Relaxed point defects in BaCsTa2FO6 (P4/mmm)

Each is one defect in a periodic cell, named by the atoms that it adds and removes. Nearby atoms may have rearranged, and its site needn't be the most stable one. Unless it was free, the lattice is the bulk crystal's, which may come from another functional.

Ta in place of one O atom (Ba8Cs8F8O47Ta17, charge +1), loosely relaxed in r2SCAN:
88
Lattice="7.7564 7.7564 0 -7.7564 7.7564 0 0 0 11.9029" pbc="T T T"
F -1.938 5.819 0.006
F 1.938 5.819 0.006
F -1.943 1.976 0.084
F 1.943 1.976 0.084
O 0 5.877 2.049
O -5.84 7.732 2.015
O 5.84 7.732 2.014
O -3.837 5.793 2.076
O 3.836 5.793 2.076
O -1.926 7.775 2.083
O 1.925 7.775 2.082
O -3.85 9.658 2.106
O 0 9.7 2.068
O 3.849 9.657 2.106
O -1.91 11.655 2.084
O 1.909 11.655 2.084
O -1.788 3.891 2.171
O 1.788 3.891 2.17
O 0 13.715 2.235
Ta -1.943 1.997 2.475
Ta 1.943 1.997 2.475
Ta -5.759 5.806 2.602
Ta 5.759 5.806 2.602
Ta -1.91 5.873 2.577
Ta 1.909 5.873 2.577
Ta -1.926 9.714 2.571
Ta 1.925 9.714 2.571
Ta 0 0.355 3.105
O -1.495 1.558 4.233
O 1.494 1.559 4.233
O -1.912 5.88 4.349
O 1.912 5.88 4.349
O -1.928 9.716 4.344
O 1.927 9.716 4.344
O -5.709 5.808 4.377
O 5.709 5.808 4.376
Cs -3.858 3.891 5.941
Cs -0.001 3.869 5.874
Cs 3.858 3.891 5.94
Cs -3.877 7.798 5.914
Cs 3.877 7.798 5.914
Cs 0 11.634 5.928
Cs 0 7.769 5.976
Cs 0 15.463 6.447
O -1.979 2.005 7.539
O 1.979 2.006 7.539
O -5.729 5.759 7.553
O -1.952 5.828 7.56
O 1.952 5.828 7.56
O 5.729 5.759 7.553
O -1.947 9.72 7.566
O 1.947 9.72 7.566
Ta -1.96 1.971 9.309
Ta 1.959 1.971 9.309
Ta -5.79 5.801 9.323
Ta -1.938 5.834 9.33
Ta 1.938 5.834 9.33
Ta 5.79 5.801 9.323
Ta -1.938 9.703 9.337
Ta 1.937 9.704 9.337
O 0 13.566 9.728
O 0 1.954 9.778
O -1.941 3.89 9.828
O 1.941 3.89 9.828
O -3.869 5.826 9.839
O 0 5.826 9.809
O 3.868 5.826 9.838
O -5.816 7.77 9.751
O -1.939 7.767 9.813
O 1.939 7.767 9.812
O 5.815 7.77 9.751
O -3.883 9.705 9.832
O 0 9.717 9.816
O 3.883 9.705 9.832
O -1.955 11.638 9.831
O 1.955 11.638 9.831
Ba 0 15.499 11.698
Ba 0 3.92 11.846
Ba -3.888 3.897 11.893
Ba 3.888 3.897 11.893
Ba -3.873 7.761 11.899
Ba 0 7.777 11.9
Ba 3.873 7.761 11.898
F -1.943 9.712 11.9
F 1.943 9.712 11.9
Ba 0 11.646 11.893
F -1.921 13.572 11.865
F 1.92 13.573 11.864

Ta in place of one O atom (Ba8Cs8F8O47Ta17, charge +3), loosely relaxed in r2SCAN:
88
Lattice="7.7564 7.7564 0 -7.7564 7.7564 0 0 0 11.9029" pbc="T T T"
F -1.941 5.822 0.002
F 1.94 5.822 0.001
F -1.959 9.712 0.008
F 1.959 9.713 0.009
F -1.898 13.587 0.006
F 1.898 13.588 0.005
F -1.871 1.963 0.274
F 1.871 1.962 0.273
O 0 5.846 2.036
O 0 9.709 2.05
O -3.829 5.795 2.066
O 3.829 5.797 2.064
O -5.871 7.715 2.063
O 5.876 7.715 2.061
O -1.916 7.784 2.083
O 1.915 7.784 2.083
O -1.902 11.647 2.093
O 1.901 11.648 2.094
O -1.816 3.883 2.166
O 1.816 3.884 2.163
O -3.835 9.648 2.155
O 3.835 9.646 2.156
Ta -2.03 2.032 2.429
Ta 2.03 2.033 2.425
O -0.001 13.795 2.355
Ta -5.721 5.772 2.616
Ta 5.72 5.77 2.614
Ta -1.901 5.897 2.575
Ta 1.9 5.897 2.574
Ta -1.884 9.705 2.589
Ta 1.884 9.706 2.589
Ta -0.001 0.366 3.086
O -1.373 1.545 4.115
O 1.368 1.547 4.11
O -1.903 5.889 4.34
O 1.902 5.888 4.339
O -5.642 5.789 4.381
O 5.639 5.787 4.379
O -1.883 9.706 4.355
O 1.882 9.706 4.355
Cs -0.001 3.921 5.909
Cs -3.873 3.888 5.972
Cs 3.873 3.889 5.974
Cs -3.84 7.769 5.955
Cs 0.001 7.778 6.022
Cs 3.84 7.77 5.954
Cs 0.001 11.626 5.96
Cs 0 15.415 6.494
O -1.973 1.997 7.492
O 1.972 1.997 7.492
O -5.725 5.764 7.543
O 5.725 5.764 7.543
O -1.96 5.821 7.551
O 1.96 5.821 7.551
O -1.957 9.723 7.564
O 1.957 9.724 7.564
Ta -1.96 1.974 9.26
Ta 1.959 1.974 9.259
Ta -5.785 5.8 9.308
Ta -1.939 5.835 9.317
Ta 1.939 5.835 9.317
Ta 5.785 5.8 9.307
Ta -1.94 9.704 9.33
Ta 1.94 9.704 9.329
O -5.817 7.782 9.749
O 5.817 7.782 9.75
O 0 13.589 9.719
O 0 1.952 9.769
O -1.939 3.88 9.825
O 1.939 3.88 9.825
O -3.872 5.827 9.841
O 0 5.826 9.794
O 3.872 5.827 9.84
O -1.948 7.767 9.803
O 1.947 7.767 9.803
O -3.899 9.71 9.834
O 0 9.718 9.807
O 3.899 9.71 9.834
O -1.951 11.645 9.827
O 1.951 11.645 9.827
Ba 0 15.488 11.61
Ba -3.904 3.911 11.843
Ba 3.904 3.912 11.842
Ba -0.001 3.958 11.794
Ba -3.861 7.75 11.86
Ba 0 7.783 11.861
Ba 3.861 7.751 11.86
Ba 0 11.636 11.856

Ta in place of one O atom (Ba8Cs8F8O47Ta17, charge +5), loosely relaxed in r2SCAN:
88
Lattice="7.7564 7.7564 0 -7.7564 7.7564 0 0 0 11.9029" pbc="T T T"
F -1.971 5.801 0.08
F 1.971 5.801 0.079
F -1.959 9.73 0.084
F 1.96 9.729 0.084
F -5.76 5.788 0.204
F 5.759 5.787 0.204
F -1.865 2.003 0.266
F 1.864 2.002 0.264
O -6.175 7.786 1.915
O 6.172 7.785 1.915
O -0.001 13.618 1.962
O -0.001 5.826 2.093
O -1.906 7.762 2.079
O 1.906 7.762 2.079
O 0 9.745 2.134
O -3.881 5.909 2.217
O 3.88 5.91 2.219
O -3.907 9.583 2.21
O 3.908 9.583 2.213
O -1.852 3.867 2.271
O 1.851 3.868 2.269
O -1.989 11.628 2.255
O 1.989 11.628 2.255
Ta -1.966 1.993 2.436
Ta 1.969 1.994 2.434
Ta -1.989 13.504 2.403
Ta 1.987 13.506 2.405
Ta -1.886 5.882 2.624
Ta 1.885 5.882 2.623
Ta -1.901 9.638 2.627
Ta 1.9 9.638 2.627
Ta 0 0.012 3.283
O -1.341 1.402 4.08
O 1.343 1.407 4.078
O -6.325 6.384 4.069
O 6.326 6.387 4.066
O -1.877 5.911 4.381
O 1.876 5.912 4.381
O -1.909 9.615 4.385
O 1.908 9.614 4.385
Cs 0.003 3.924 5.924
Cs 3.876 3.889 5.949
Cs -3.857 7.761 5.94
Cs 3.853 7.76 5.943
Cs 0.003 11.605 5.914
Cs -3.884 3.895 5.95
Cs -0.001 7.775 6.067
Cs 0.002 0.003 6.677
O -2.032 2.041 7.48
O 2.031 2.04 7.48
O -1.968 5.812 7.543
O 1.968 5.812 7.543
O -2.024 13.481 7.501
O 2.023 13.482 7.503
O -1.973 9.738 7.55
O 1.973 9.738 7.551
Ta -1.97 1.982 9.245
Ta 1.969 1.982 9.244
Ta -5.782 5.787 9.268
Ta -1.939 5.833 9.305
Ta 1.939 5.833 9.305
Ta 5.781 5.788 9.266
Ta -1.939 9.703 9.312
Ta 1.939 9.703 9.312
O 0 1.95 9.703
O -5.806 7.765 9.705
O 5.806 7.765 9.705
O -0.001 13.569 9.727
O -1.939 3.882 9.826
O 1.939 3.882 9.825
O -3.881 5.815 9.839
O 0 5.833 9.801
O 3.881 5.815 9.838
O -1.954 7.767 9.808
O 1.954 7.767 9.808
O -3.892 9.712 9.847
O 0 9.704 9.8
O 3.892 9.712 9.848
O -1.947 11.644 9.847
O 1.947 11.644 9.848
Ba 0.001 15.503 11.575
Ba -3.863 3.875 11.807
Ba 3.86 3.872 11.807
Ba 0.001 3.962 11.791
Ba -3.843 7.769 11.814
Ba 3.842 7.769 11.814
Ba 0.001 11.595 11.817
Ba 0 7.768 11.868

Ta in place of one O atom (Ba8Cs8F8O47Ta17, charge +7), loosely relaxed in r2SCAN:
88
Lattice="7.7564 7.7564 0 -7.7564 7.7564 0 0 0 11.9029" pbc="T T T"
F -1.974 5.798 0.104
F 1.974 5.797 0.105
F -2.009 9.754 0.149
F 2.009 9.754 0.15
F -5.774 5.813 0.282
F 5.773 5.813 0.283
F -1.915 1.999 0.359
F 1.914 1.999 0.359
O -6.386 7.93 1.945
O 6.385 7.93 1.945
O 0 9.847 2.044
O 0.001 13.582 1.989
O 0 5.766 2.083
O -1.846 7.765 2.099
O 1.846 7.765 2.099
O -3.91 5.991 2.222
O 3.91 5.99 2.225
O -1.888 3.826 2.251
O 1.886 3.826 2.251
O -2.055 11.629 2.391
O 2.056 11.627 2.393
Ta -1.982 13.467 2.396
Ta 1.983 13.465 2.395
O -3.843 9.513 2.482
O 3.843 9.511 2.486
Ta -5.632 9.737 2.456
Ta 5.632 9.738 2.456
Ta -1.885 5.871 2.602
Ta 1.884 5.87 2.602
Ta -1.809 9.609 2.689
Ta 1.808 9.609 2.69
Ta -0.001 15.441 3.447
O -1.262 1.458 4.04
O 1.263 1.457 4.04
O -6.344 6.41 4.075
O 6.345 6.41 4.077
O -1.883 5.874 4.352
O 1.882 5.874 4.352
O -1.704 9.556 4.432
O 1.701 9.554 4.433
Cs -3.887 3.887 5.906
Cs -0.001 3.927 5.914
Cs 3.887 3.887 5.907
Cs -3.822 7.763 5.926
Cs 3.822 7.764 5.927
Cs 0 11.602 5.987
Cs -0.001 7.707 6.131
Cs -0.001 0.011 6.725
O -2.034 2.042 7.44
O 2.033 2.042 7.441
O -5.704 5.739 7.444
O 5.703 5.738 7.444
O -1.987 5.797 7.513
O 1.986 5.797 7.513
O -1.98 9.734 7.518
O 1.979 9.735 7.518
Ta -1.975 1.985 9.201
Ta 1.974 1.986 9.201
Ta -5.773 5.791 9.205
Ta 5.773 5.791 9.204
Ta -1.94 5.83 9.268
Ta 1.94 5.83 9.268
Ta -1.941 9.703 9.272
Ta 1.941 9.703 9.272
O 0 1.947 9.684
O -5.8 7.765 9.672
O 5.8 7.765 9.672
O 0 13.574 9.654
O -1.94 3.881 9.811
O 1.939 3.881 9.811
O -3.882 5.819 9.824
O 0 5.83 9.775
O 3.882 5.819 9.824
O -1.952 7.767 9.784
O 1.952 7.767 9.784
O -3.892 9.715 9.824
O 0 9.707 9.778
O 3.891 9.715 9.824
O -1.946 11.652 9.813
O 1.946 11.652 9.813
Ba 0 15.478 11.502
Ba -3.872 3.897 11.732
Ba 3.872 3.896 11.731
Ba 0 3.973 11.729
Ba -3.816 7.759 11.747
Ba 3.815 7.76 11.746
Ba 0.001 11.588 11.736
Ba 0 7.778 11.834

Ta in place of one O atom (Ba8Cs8F8O47Ta17, charge -1, atomic moments summing to 1.4 μB), loosely relaxed in r2SCAN:
88
Lattice="7.7564 7.7564 0 -7.7564 7.7564 0 0 0 11.9029" pbc="T T T"
Ba 0.027 0.026 0.038
Ba -3.877 3.878 0.028
Ba 0.026 3.852 0.038
Ba 3.853 3.852 0.038
Ba -3.904 7.782 0.038
Ba -0.001 7.756 0.028
Ba 3.88 7.756 0.028
Ba 0 11.635 0.027
O -0.049 1.938 2.018
O 1.94 3.928 2.025
O -5.817 7.704 2.026
O -3.828 9.695 2.017
O -1.947 3.882 2.089
O -3.872 5.803 2.085
O -0.005 5.829 2.086
O 3.884 5.829 2.086
O -1.93 7.75 2.089
O 5.809 7.75 2.089
O 1.939 7.752 2.057
O -0.004 9.694 2.059
O 3.883 9.694 2.058
O -1.93 11.638 2.088
O 1.94 11.635 2.058
O -0.005 13.56 2.085
Ta 1.939 9.693 2.531
Ta -1.91 1.937 2.589
Ta -5.817 5.842 2.588
Ta -1.939 5.816 2.566
Ta 1.94 5.788 2.589
Ta -1.968 9.694 2.589
Ta -1.939 13.572 2.565
Ta -5.817 9.694 2.654
O -1.94 5.814 4.346
O 1.94 9.69 4.313
O -1.938 13.57 4.345
O 1.94 5.852 4.367
O -1.899 9.692 4.367
O 5.777 9.692 4.367
O 1.939 13.531 4.366
Ta 1.942 1.941 5.136
Cs 0.053 7.808 5.905
Cs 3.826 7.808 5.906
Cs 0.054 11.581 5.905
Cs 3.825 11.581 5.905
Cs -0.202 4.08 6.081
Cs 4.082 4.083 6.085
Cs -3.676 7.554 6.082
Cs -0.202 15.308 6.075
O 1.939 1.94 7.468
O -1.938 5.822 7.609
O 5.819 5.822 7.609
O 1.939 5.888 7.568
O -1.87 9.696 7.567
O 1.939 9.698 7.573
O 5.75 9.696 7.567
O 1.94 13.505 7.567
Ta 1.94 1.939 9.286
Ta 1.94 5.832 9.345
Ta -1.925 9.696 9.344
Ta 5.804 9.696 9.344
Ta 1.939 13.56 9.344
Ta -1.939 5.819 9.387
Ta 5.818 5.819 9.387
Ta 1.94 9.696 9.352
O -0.006 1.939 9.724
O 1.94 3.885 9.719
O -5.817 7.75 9.719
O -3.871 9.696 9.724
O -1.94 3.877 9.827
O -3.88 5.816 9.831
O 0.002 5.819 9.832
O 3.877 5.819 9.831
O -1.937 7.759 9.828
O 1.939 7.766 9.834
O 5.817 7.759 9.828
O 0.01 9.696 9.838
O 3.869 9.696 9.838
O -1.937 11.633 9.826
O 1.939 11.625 9.834
O 0.003 13.573 9.832
F 1.94 1.939 11.584
F -1.938 1.939 11.853
F -5.817 5.818 11.85
F -1.939 5.817 11.898
F 1.94 5.816 11.85
F 5.818 5.817 11.898
F -1.939 9.696 11.853
F 1.939 9.695 11.901

Ta in place of one O atom (Ba8Cs8F8O47Ta17, charge +2, atomic moments summing to 0.8 μB), loosely relaxed in r2SCAN:
88
Lattice="7.7564 7.7564 0 -7.7564 7.7564 0 0 0 11.9029" pbc="T T T"
F -1.939 5.821 0.001
F 1.939 5.821 0.001
F -1.902 1.966 0.207
F 1.902 1.966 0.207
O 0 5.857 2.041
O -3.828 5.781 2.07
O 3.827 5.781 2.07
O -5.817 7.72 2.071
O 5.817 7.72 2.071
O -1.92 7.777 2.082
O 1.92 7.777 2.082
O -3.828 9.662 2.106
O 0 9.703 2.054
O 3.827 9.662 2.106
O -1.905 11.647 2.081
O 1.904 11.647 2.081
O -1.806 3.888 2.16
O 1.806 3.888 2.16
O 0 13.74 2.292
Ta -2.013 2.025 2.464
Ta 2.012 2.025 2.464
Ta -5.733 5.782 2.608
Ta 5.732 5.782 2.608
Ta -1.903 5.885 2.576
Ta 1.903 5.885 2.576
Ta -1.901 9.708 2.576
Ta 1.9 9.708 2.576
Ta 0 0.322 3.05
O -1.462 1.582 4.163
O 1.462 1.582 4.163
O -1.907 5.883 4.344
O 1.906 5.883 4.344
O -1.908 9.711 4.346
O 1.908 9.71 4.346
O -5.677 5.79 4.378
O 5.676 5.79 4.378
Cs 0 3.898 5.894
Cs -3.86 7.776 5.942
Cs 3.859 7.775 5.942
Cs -3.868 3.893 5.968
Cs 3.868 3.892 5.968
Cs 0 7.776 6.009
Cs 0 11.632 5.955
Cs 0 15.45 6.458
O -1.976 2.001 7.516
O 1.975 2.002 7.516
O -5.733 5.77 7.551
O -1.955 5.822 7.556
O 1.955 5.822 7.556
O 5.733 5.769 7.551
O -1.958 9.722 7.565
O 1.958 9.722 7.564
Ta -1.958 1.972 9.284
Ta 1.958 1.972 9.284
Ta -5.79 5.805 9.319
Ta -1.939 5.833 9.324
Ta 1.939 5.833 9.324
Ta 5.79 5.805 9.318
Ta -1.94 9.705 9.332
Ta 1.94 9.705 9.332
O 0 13.58 9.733
O 0 1.956 9.779
O -1.941 3.883 9.829
O 1.94 3.883 9.83
O -3.871 5.827 9.838
O 0 5.823 9.801
O 3.87 5.827 9.838
O -5.816 7.779 9.758
O -1.943 7.766 9.803
O 1.942 7.766 9.803
O 5.815 7.779 9.758
O -3.893 9.708 9.835
O 0 9.717 9.803
O 3.893 9.707 9.835
O -1.953 11.643 9.826
O 1.953 11.643 9.826
Ba 0 15.504 11.664
Ba 0 3.937 11.822
Ba -3.897 3.902 11.861
Ba 3.896 3.902 11.861
Ba -3.865 7.756 11.878
Ba 0 7.778 11.871
Ba 3.864 7.756 11.877
F -1.944 9.711 11.893
F 1.944 9.711 11.893
Ba 0 11.642 11.868
F -1.911 13.585 11.888
F 1.911 13.585 11.887

Ta in place of one O atom (Ba8Cs8F8O47Ta17, charge +4, atomic moments summing to 0.8 μB), loosely relaxed in r2SCAN:
88
Lattice="7.7564 7.7564 0 -7.7564 7.7564 0 0 0 11.9029" pbc="T T T"
F -1.961 5.808 0.057
F 1.96 5.808 0.057
F -1.947 9.716 0.052
F 1.947 9.716 0.052
F -1.884 1.995 0.229
F 1.884 1.995 0.229
F -5.773 5.788 0.159
F 5.773 5.788 0.16
O -5.992 7.767 1.949
O 5.993 7.767 1.949
O 0 13.704 1.966
O 0 5.849 2.07
O -1.935 7.761 2.089
O 1.935 7.761 2.088
O 0 9.706 2.123
O -1.816 3.866 2.247
O 1.816 3.866 2.247
O -3.854 5.828 2.191
O 3.853 5.829 2.191
O -3.881 9.657 2.158
O 3.88 9.657 2.158
O -1.929 11.63 2.189
O 1.929 11.63 2.188
Ta -1.979 1.985 2.432
Ta 1.978 1.985 2.432
Ta -5.759 5.767 2.411
Ta 5.758 5.767 2.411
Ta -1.883 5.875 2.618
Ta 1.883 5.875 2.618
Ta -1.904 9.655 2.609
Ta 1.904 9.655 2.61
Ta 0 15.49 3.281
O -1.375 1.436 4.078
O 1.375 1.436 4.078
O -6.262 6.29 4.099
O 6.261 6.291 4.099
O -1.868 5.901 4.378
O 1.867 5.902 4.378
O -1.931 9.654 4.372
O 1.929 9.654 4.372
Cs -3.885 3.898 5.941
Cs 0 3.897 5.924
Cs 3.886 3.898 5.942
Cs -3.876 7.762 5.936
Cs 3.876 7.761 5.936
Cs -0.001 11.643 5.911
Cs -0.001 7.785 6.081
Cs 0 15.506 6.676
O -2.034 2.036 7.501
O 2.033 2.036 7.5
O -5.731 5.73 7.522
O 5.731 5.73 7.523
O -1.973 5.806 7.55
O 1.972 5.806 7.549
O -1.979 9.745 7.561
O 1.979 9.745 7.56
Ta -1.966 1.976 9.265
Ta 1.966 1.976 9.263
Ta -5.788 5.795 9.285
Ta -1.942 5.83 9.313
Ta 1.942 5.83 9.311
Ta 5.787 5.795 9.287
Ta -1.942 9.707 9.324
Ta 1.942 9.707 9.323
O 0 1.953 9.73
O -5.811 7.768 9.74
O 5.811 7.768 9.74
O -1.941 3.882 9.835
O 1.94 3.881 9.835
O -3.881 5.82 9.847
O 0 5.828 9.798
O 3.881 5.82 9.847
O -1.949 7.767 9.802
O 1.949 7.767 9.802
O 0 9.71 9.797
O 0 13.573 9.755
O -3.893 9.709 9.858
O 3.892 9.709 9.858
O -1.949 11.647 9.855
O 1.949 11.647 9.855
Ba -0.002 0 11.665
Ba -3.865 3.873 11.825
Ba 3.868 3.874 11.825
Ba -0.002 3.956 11.799
Ba -3.84 7.77 11.83
Ba 3.843 7.77 11.83
Ba -0.002 11.598 11.831
Ba -0.002 7.771 11.862

Ta in place of one O atom (Ba8Cs8F8O47Ta17, charge +6, atomic moments summing to 0.6 μB), loosely relaxed in r2SCAN:
88
Lattice="7.7564 7.7564 0 -7.7564 7.7564 0 0 0 11.9029" pbc="T T T"
F -1.971 5.805 0.086
F 1.971 5.805 0.087
F -1.98 9.746 0.119
F 1.98 9.746 0.119
F -5.765 5.794 0.246
F 5.764 5.794 0.246
F -1.877 1.992 0.303
F 1.876 1.992 0.303
O -6.281 7.839 1.926
O 6.281 7.839 1.926
O 0 13.568 1.967
O 0 5.791 2.092
O -1.874 7.765 2.086
O 1.874 7.765 2.086
O 0 9.803 2.096
O -1.891 3.854 2.24
O 1.89 3.854 2.24
O -3.901 5.965 2.214
O 3.9 5.965 2.215
O -3.885 9.549 2.317
O 3.885 9.548 2.319
O -2.037 11.63 2.34
O 2.037 11.63 2.341
Ta -5.716 9.745 2.431
Ta 5.716 9.745 2.431
Ta -1.979 13.49 2.401
Ta 1.978 13.49 2.401
Ta -1.89 5.877 2.611
Ta 1.889 5.877 2.611
Ta -1.858 9.625 2.657
Ta 1.857 9.625 2.657
Ta 0 15.499 3.369
O -1.313 1.439 4.06
O 1.314 1.439 4.06
O -6.348 6.413 4.069
O 6.348 6.413 4.069
O -1.891 5.883 4.364
O 1.889 5.883 4.364
O -1.814 9.572 4.409
O 1.812 9.571 4.409
Cs -3.884 3.886 5.929
Cs 0 3.928 5.927
Cs 3.883 3.886 5.929
Cs -3.84 7.76 5.943
Cs 3.839 7.76 5.943
Cs 0 11.6 5.953
Cs -0.001 7.734 6.101
Cs -0.001 0.005 6.707
O -2.031 2.043 7.468
O 2.03 2.043 7.468
O -5.715 5.731 7.471
O 5.714 5.731 7.471
O -1.977 5.804 7.534
O 1.977 5.803 7.534
O -1.977 9.736 7.537
O 1.976 9.736 7.537
Ta -1.972 1.985 9.23
Ta 1.971 1.985 9.231
Ta -5.776 5.789 9.233
Ta 5.776 5.789 9.233
Ta -1.939 5.832 9.293
Ta 1.939 5.832 9.292
Ta -1.941 9.703 9.295
Ta 1.94 9.703 9.295
O 0 1.947 9.699
O -5.802 7.764 9.69
O 5.802 7.764 9.69
O 0 13.573 9.687
O -1.938 3.882 9.825
O 1.938 3.883 9.825
O -3.882 5.817 9.836
O 0 5.833 9.794
O 3.882 5.817 9.836
O -1.954 7.768 9.799
O 1.954 7.768 9.799
O -3.892 9.715 9.838
O 0 9.706 9.788
O 3.891 9.715 9.837
O -1.946 11.649 9.83
O 1.946 11.649 9.83
Ba 0 15.485 11.536
Ba -3.865 3.882 11.772
Ba 3.864 3.881 11.773
Ba 0 3.967 11.767
Ba -3.828 7.769 11.78
Ba 3.828 7.769 11.78
Ba 0 11.589 11.772
Ba 0 7.778 11.85

Ta in place of one Ba atom (Ba7Cs8F8O48Ta17, charge +3), loosely relaxed in r2SCAN:
88
Lattice="7.7564 7.7564 0 -7.7564 7.7564 0 0 0 11.9029" pbc="T T T"
Ba -0.007 3.797 0.117
Ba 3.868 3.866 0.091
Ba -0.01 7.747 0.068
Ba 3.946 7.744 0.117
Ba -3.958 7.751 0.12
Ba 3.869 11.628 0.085
Ba -0.011 11.701 0.118
O -1.959 3.836 2.017
O 1.944 3.84 2.028
O -3.92 5.796 2.016
O 3.9 5.795 2.023
O -3.917 9.7 2.027
O 3.905 9.7 2.014
O -1.96 11.655 2.026
O 1.945 11.659 2.018
O -0.009 5.789 2.058
O -1.967 7.746 2.062
O 1.952 7.749 2.061
O -0.007 9.707 2.06
O -0.004 1.983 2.349
O -0.01 13.512 2.348
O 5.756 7.746 2.355
O -5.773 7.751 2.354
Ta -1.962 5.793 2.521
Ta 1.944 5.796 2.528
Ta -1.959 9.698 2.527
Ta 1.947 9.701 2.523
Ta 1.919 1.918 2.704
Ta 5.823 5.822 2.701
Ta 5.829 9.669 2.699
Ta 1.913 13.583 2.698
O -1.966 5.784 4.288
O 1.946 5.79 4.294
O -1.963 9.698 4.294
O 1.953 9.703 4.288
O 2.006 2.006 4.466
O 5.736 9.76 4.458
O -2.022 13.486 4.462
O 2.002 13.49 4.459
Cs -0.004 3.936 5.894
Cs 3.872 3.87 5.875
Cs -0.01 7.745 5.898
Cs 3.797 7.747 5.889
Cs 7.746 7.747 5.895
Cs -3.82 7.751 5.892
Cs -0.008 11.552 5.889
Cs 3.87 11.627 5.853
O 2.083 2.083 7.498
O 5.662 5.666 7.493
O 5.646 9.835 7.468
O 2.078 13.406 7.469
O -1.933 5.83 7.639
O 1.91 5.827 7.638
O -1.931 9.668 7.638
O 1.91 9.675 7.64
Ta 2.027 2.029 9.246
Ta 5.709 5.711 9.241
Ta 5.708 9.784 9.215
Ta 2.025 13.466 9.217
Ta -1.921 5.837 9.399
Ta 1.898 5.838 9.398
Ta -1.919 9.656 9.398
Ta 1.9 9.659 9.4
O -0.019 1.729 9.63
O -6.033 7.739 9.627
O 6.004 7.752 9.641
O -0.006 13.761 9.643
O -1.911 3.836 9.859
O 1.889 3.843 9.871
O -0.012 5.799 9.864
O 3.895 5.848 9.869
O -3.923 5.85 9.862
O -1.958 7.746 9.863
O 1.937 7.748 9.861
O -3.915 9.645 9.872
O 3.901 9.645 9.868
O -0.01 9.696 9.865
O -1.911 11.652 9.866
O 1.888 11.659 9.867
Ta 7.745 7.748 10.691
F 1.352 1.353 11.691
F 6.402 6.404 11.727
F 6.496 9.011 11.792
F 1.254 14.255 11.79
F -1.968 5.788 11.87
F 1.947 5.791 11.877
F -1.966 9.704 11.877
F 1.949 9.705 11.872

Ta in place of one Ba atom (Ba7Cs8F8O48Ta17, charge +2, atomic moments summing to 0.8 μB), loosely relaxed in r2SCAN:
88
Lattice="7.7564 7.7564 0 -7.7564 7.7564 0 0 0 11.9029" pbc="T T T"
Ba -0.011 3.785 0.088
Ba 3.871 3.87 0.066
Ba -3.971 7.746 0.088
Ba -0.011 7.747 0.054
Ba 3.955 7.747 0.088
Ba 3.871 11.626 0.065
Ba -0.011 11.712 0.088
O -1.961 3.841 2.013
O 1.944 3.841 2.014
O -3.916 5.795 2.011
O 3.898 5.795 2.012
O -3.915 9.699 2.013
O 3.899 9.699 2.011
O -1.961 11.652 2.016
O 1.944 11.653 2.014
O -0.008 5.791 2.054
O -1.966 7.747 2.057
O 1.949 7.747 2.056
O -0.008 9.703 2.055
O -0.008 1.986 2.341
O -5.77 7.748 2.349
O 5.753 7.747 2.349
O -0.009 13.509 2.341
Ta -1.962 5.792 2.512
Ta 1.945 5.793 2.514
Ta -1.962 9.7 2.514
Ta 1.946 9.7 2.514
Ta 1.916 1.915 2.68
Ta 5.824 5.823 2.678
Ta 5.825 9.671 2.677
Ta 1.915 13.58 2.678
O -1.967 5.784 4.281
O 1.949 5.785 4.282
O -1.968 9.701 4.282
O 1.952 9.702 4.283
O 2.012 2.013 4.443
O 5.727 9.769 4.44
O -2.029 13.479 4.44
O 2.01 13.48 4.441
Cs -0.009 3.921 5.888
Cs 3.871 3.871 5.9
Cs -3.836 7.748 5.887
Cs -0.011 7.746 5.889
Cs 3.817 7.748 5.885
Cs 7.745 7.746 5.937
Cs -0.008 11.572 5.886
Cs 3.87 11.627 5.898
O 2.048 2.05 7.506
O 5.692 5.695 7.506
O 5.688 9.805 7.504
O 2.046 13.449 7.504
O -1.936 5.825 7.627
O 1.916 5.825 7.626
O -1.934 9.676 7.627
O 1.915 9.676 7.627
Ta 1.999 2 9.262
Ta 5.74 5.741 9.262
Ta 5.739 9.756 9.26
Ta 1.998 13.497 9.26
Ta -1.928 5.831 9.39
Ta 1.909 5.831 9.389
Ta -1.927 9.667 9.39
Ta 1.909 9.667 9.39
O -0.01 1.781 9.693
O -5.981 7.748 9.688
O 5.963 7.749 9.689
O -0.009 13.717 9.694
O -1.921 3.847 9.861
O 1.903 3.848 9.863
O -3.912 5.838 9.864
O -0.009 5.802 9.852
O 3.892 5.839 9.864
O -1.955 7.749 9.851
O 1.936 7.749 9.852
O -3.911 9.658 9.865
O -0.009 9.695 9.854
O 3.892 9.658 9.865
O -1.921 11.65 9.862
O 1.902 11.65 9.864
Ta 7.748 7.749 10.801
F 6.337 6.339 11.76
F 6.344 9.149 11.765
F -6.352 9.16 11.756
F 1.394 14.103 11.765
F -1.961 5.795 11.875
F 1.941 5.794 11.876
F -1.962 9.698 11.877
F 1.942 9.699 11.877
